Relaxed structures: P-6m2 TaN(10-11) on P-6m2 NbN(10-11)

1 cell of TaN(10-11) on 1 of NbN(10-11), with [1-210] along [1-210]; the film is strained by +0.6% and +0.1% in the plane and +0.0% along its normal. The learned potential PET-MAD placed the film on the substrate, for up to three pairs of terminations. DFT then relaxed up to 6 Å on each side of the interface, with the rest of the substrate held and the rest of the film rigid, and the same atoms of each slab alone.

The interface (14 N, 7 Nb and 7 Ta atoms), relaxed in r2SCAN+rVV10:
28
Lattice="2.9481 0 0 1.474 3.8433 0 0 0 38.4" pbc="T T F"
N 2.949 2.883 6.583
Nb 1.481 1.405 6.829
N 2.949 0.846 8.409
Nb 2.95 3.038 8.705
N 1.474 2.537 10.32
Nb 2.949 0.903 10.633
N 1.474 0.394 12.224
Nb 1.474 2.599 12.542
N 2.948 2.088 14.134
Nb 1.474 0.448 14.446
N 1.474 3.787 16.019
Nb 2.947 2.139 16.36
N 1.472 1.67 17.971
Nb 1.471 3.824 18.269
Ta 1.477 1.686 20.182
N 1.477 3.841 20.518
Ta 2.95 3.357 22.095
N 1.475 1.708 22.433
Ta 2.95 1.19 24.003
N 2.95 3.391 24.314
Ta 1.476 2.868 25.901
N 2.95 1.226 26.219
Ta 1.477 0.708 27.799
N 1.476 2.924 28.087
Ta 2.951 2.402 29.705
N 1.476 0.757 30.005
Ta 2.955 0.172 31.578
N 2.949 2.528 31.826

The slab of P-6m2 NbN(10-11) alone (7 N and 7 Nb atoms), relaxed in r2SCAN+rVV10:
14
Lattice="2.9481 0 0 1.474 3.8433 0 0 0 25.6" pbc="T T F"
N 2.949 2.883 6.995
Nb 1.481 1.405 7.24
N 2.949 0.846 8.82
Nb 2.95 3.038 9.116
N 1.474 2.537 10.732
Nb 2.949 0.903 11.045
N 1.474 0.394 12.635
Nb 1.474 2.599 12.953
N 2.947 2.092 14.544
Nb 1.473 0.448 14.856
N 1.473 3.804 16.476
Nb 2.948 2.154 16.773
N 1.473 1.686 18.304
Nb 1.474 3.833 18.637

The strained slab of P-6m2 TaN(10-11) alone (7 N and 7 Ta atoms), relaxed in r2SCAN+rVV10:
14
Lattice="2.9481 0 0 1.474 3.8433 0 0 0 25.6" pbc="T T F"
Ta 1.47 1.486 6.977
N 1.469 3.62 7.314
Ta 2.944 3.148 8.845
N 1.471 1.496 9.14
Ta 2.945 0.989 10.75
N 2.944 3.187 11.063
Ta 1.471 2.668 12.649
N 2.945 1.026 12.966
Ta 1.472 0.508 14.547
N 1.471 2.724 14.834
Ta 2.946 2.202 16.452
N 1.471 0.557 16.752
Ta 1.476 3.816 18.326
N 2.944 2.328 18.574
